Relaxed crystal structures

Dy4AlS2 (Cmcm), relaxed in r2SCAN:
{"group": "Cmcm", "cell": {"a": 3.891, "b": 13.028, "c": 13.356}, "sites": [["Dy", "4a", 0, 0, 0], ["Dy", "4c", 0, 0.432, 0.25], ["Dy", "8f", 0, 0.2694, 0.619], ["Al", "4c", 0, 0.1058, 0.25], ["S", "8f", 0, 0.3647, 0.059]]}
